Orthorhombic La3CuZn2CdSi2 from first principles

This crystal was built from Sc3CuZn3Si2 (P-62m; itself a constructed crystal) by replacing 33.3% of the Zn by Cd in an ordered pattern, then replacing Sc by La.

How was it computed?
We optimised the atoms and lattice with plane-wave r2SCAN in VASP, keeping the symmetry. We then ran BEEF-vdW (VASP) on the result. For comparison we relaxed it with PBEsol (VASP) and the machine-learned potential PET-MAD-S 1.6.

Computing times, on virtual CPUs of a shared Intel Xeon server
Method | k-points | One run
r2SCAN (VASP) | 6×6×8 | 4.3 min on 12 CPUs
PBEsol (VASP) | 6×6×8 | 3.2 min on 4 CPUs
BEEF-vdW (VASP) | 6×6×8 | 6 min on 2 CPUs
PET-MAD-S 1.6 | n/a | under 1 s on 1 CPU
One run is the wall time to compute the 9-atom cell from scratch, at fixed geometry with those k-points, plus any analysis of its bands, orbitals and charges, which differs between methods.

BEEF-vdW is a GGA with nonlocal correlation for dispersion forces, fitted with surface chemistry in mind. The density of states is a broadened average over interpolated bands, and can be 20% or more from the value at the Fermi level itself.

Where are the atoms?
{"space_group": "Amm2 (No. 38)", "abc_angstrom": [4.498, 12.396, 7.213], "angles": [90, 90, 90], "sites": [["Si", "4e", 0.5, 0.1709, 0.4929], ["La", "2a", 0, 0, 0.4071], ["La", "4d", 0, 0.2937, 0.2924], ["Cu", "2a", 0, 0, 0.0108], ["Cd", "2b", 0.5, 0, 0.77], ["Zn", "4e", 0.5, 0.1199, 0.1207]]}

What does the calculation predict?
Property | r2SCAN | PBEsol | PET-MAD-S 1.6 | BEEF-vdW
Formation energy (eV/atom) | −0.514 | −0.478 | −0.518 | n/a
Volume per atom (Å³) | 22.34 | 21.42 | 22.44 | n/a
Bulk modulus (GPa) | n/a | n/a | 62 | n/a
Density of states at E_F (states/eV per atom) | 0.33 | 0.48 | n/a | 0.47

It has no band gap in r2SCAN. r2SCAN in the program GPAW has no result, as it didn't converge within the allowed steps.

What is known of its stability?
At 0 K, PET-MAD-S 1.6 finds no imaginary vibration in a supercell of 18 atoms.